Relaxed crystal structures

Ba2HgO2I2 (C2/m), relaxed in r2SCAN+rVV10:
{"group": "C2/m", "cell": {"a": 12.448, "b": 4.399, "c": 8.797, "beta": 123.43}, "sites": [["Ba", "4i", 0.1991, 0, 0.7767], ["Hg", "2a", 0, 0, 0], ["O", "4i", 0.1813, 0, 0.0612], ["I", "4i", 0.4239, 0, 0.6409]]}

PbBiO2I (Cmcm), relaxed in r2SCAN+rVV10:
{"group": "Cmcm", "cell": {"a": 5.785, "b": 13.457, "c": 5.713}, "sites": [["Pb", "4c", 0, 0.4054, 0.25], ["Bi", "4c", 0, 0.0797, 0.25], ["O", "8e", 0.2342, 0, 0], ["I", "4c", 0, 0.746, 0.25]]}

BiCuOI2 (P4/nmm), relaxed in r2SCAN+rVV10:
{"group": "P4/nmm", "origin": 2, "cell": {"a": 4.004, "c": 15.661}, "sites": [["Cu", "2b", 0.75, 0.25, 0.5], ["Bi", "2c", 0.25, 0.25, 0.0774], ["O", "2a", 0.75, 0.25, 0], ["I", "2c", 0.25, 0.25, 0.8052], ["I", "2c", 0.25, 0.25, 0.3904]]}

Bi2CuO2I3 (P4/nmm), relaxed in r2SCAN+rVV10:
{"group": "P4/nmm", "origin": 2, "cell": {"a": 3.998, "c": 24.907}, "sites": [["Cu", "2b", 0.75, 0.25, 0.5], ["Bi", "2c", 0.25, 0.25, 0.2339], ["Bi", "2c", 0.25, 0.25, 0.8637], ["O", "4f", 0.75, 0.25, 0.1851], ["I", "2c", 0.25, 0.25, 0.0626], ["I", "2c", 0.25, 0.25, 0.6922], ["I", "2c", 0.25, 0.25, 0.4309]]}

Bi2CuO2I3 (C2221), relaxed in r2SCAN+rVV10:
{"group": "C222_1", "cell": {"a": 5.718, "b": 24.17, "c": 5.712}, "sites": [["Cu", "4b", 0, 0.0486, 0.25], ["Bi", "8c", 0.2465, 0.2005, 0.0028], ["O", "4b", 0, 0.2503, 0.25], ["O", "4b", 0, 0.75, 0.25], ["I", "4a", 0.2883, 0, 0], ["I", "8c", 0.2471, 0.1247, 0.5002]]}

Bi2CuO2I3 (P21/m), relaxed in r2SCAN+rVV10:
{"group": "P2_1/m", "cell": {"a": 7.959, "b": 4.031, "c": 12.969, "beta": 98.92}, "sites": [["Cu", "2e", 0.0671, 0.25, 0.0465], ["Bi", "2e", 0.1514, 0.25, 0.5934], ["Bi", "2e", 0.6468, 0.25, 0.5958], ["O", "2e", 0.3753, 0.25, 0.4985], ["O", "2e", 0.8744, 0.25, 0.5003], ["I", "2e", 0.7395, 0.25, -0.0224], ["I", "2e", 0.0639, 0.25, 0.2607], ["I", "2e", 0.566, 0.25, 0.2633]]}

AgBi2O2I3 (P4/nmm), relaxed in r2SCAN+rVV10:
{"group": "P4/nmm", "origin": 2, "cell": {"a": 4.035, "c": 25.44}, "sites": [["Ag", "2b", 0.75, 0.25, 0.5], ["Bi", "2c", 0.25, 0.25, 0.2265], ["Bi", "2c", 0.25, 0.25, 0.8679], ["O", "4f", 0.75, 0.25, 0.1793], ["I", "2c", 0.25, 0.25, 0.0606], ["I", "2c", 0.25, 0.25, 0.7017], ["I", "2c", 0.25, 0.25, 0.4186]]}

Bi2AuO2I3 (Cmme), relaxed in r2SCAN+rVV10:
{"group": "Cmme", "cell": {"a": 5.707, "b": 5.669, "c": 25.841}, "sites": [["Au", "4d", 0, 0, 0.5], ["Bi", "4g", 0, 0.25, 0.2239], ["Bi", "4g", 0, 0.25, 0.8694], ["O", "8l", 0.25, 0, 0.1773], ["I", "4g", 0, 0.25, 0.06], ["I", "4g", 0, 0.25, 0.7051], ["I", "4g", 0, 0.25, 0.4128]]}

AgBi2O2I3 (P21/m), relaxed in r2SCAN+rVV10:
{"group": "P2_1/m", "cell": {"a": 7.958, "b": 4.063, "c": 13.63, "beta": 99.84}, "sites": [["Ag", "2e", 0.071, 0.25, 0.0651], ["Bi", "2e", 0.155, 0.25, 0.5881], ["Bi", "2e", 0.6482, 0.25, 0.5915], ["O", "2e", 0.3757, 0.25, 0.498], ["O", "2e", 0.8739, 0.25, 0.5001], ["I", "2e", 0.7118, 0.25, -0.0174], ["I", "2e", 0.0586, 0.25, 0.2749], ["I", "2e", 0.5594, 0.25, 0.2734]]}

AgBiOI2 (P4/nmm), relaxed in r2SCAN+rVV10:
{"group": "P4/nmm", "origin": 2, "cell": {"a": 4.068, "c": 16.17}, "sites": [["Ag", "2b", 0.75, 0.25, 0.5], ["Bi", "2c", 0.25, 0.25, 0.0734], ["O", "2a", 0.75, 0.25, 0], ["I", "2c", 0.25, 0.25, 0.8147], ["I", "2c", 0.25, 0.25, 0.373]]}

AgBiOI2 (P21/m), relaxed in r2SCAN+rVV10:
{"group": "P2_1/m", "cell": {"a": 7.975, "b": 4.057, "c": 17.139, "beta": 91.49}, "sites": [["Ag", "2e", 0.4108, 0.25, 0.0425], ["Ag", "2e", 0.0942, 0.25, -0.0437], ["Bi", "2e", 0.379, 0.25, 0.5704], ["Bi", "2e", 0.8789, 0.25, 0.5703], ["O", "2e", 0.1245, 0.25, 0.4992], ["O", "2e", 0.6254, 0.25, 0.4996], ["I", "2e", 0.104, 0.25, 0.1232], ["I", "2e", 0.3988, 0.25, -0.127], ["I", "2e", 0.3668, 0.25, 0.3228], ["I", "2e", 0.8634, 0.25, 0.3226]]}

AgBiOI2 (P4/nmm), relaxed in r2SCAN+rVV10:
{"group": "P4/nmm", "origin": 2, "cell": {"a": 4.016, "c": 16.186}, "sites": [["Ag", "2c", 0.25, 0.25, 0.5554], ["Bi", "2c", 0.25, 0.25, 0.0746], ["O", "2a", 0.75, 0.25, 0], ["I", "2c", 0.25, 0.25, 0.8123], ["I", "2c", 0.25, 0.25, 0.3794]]}
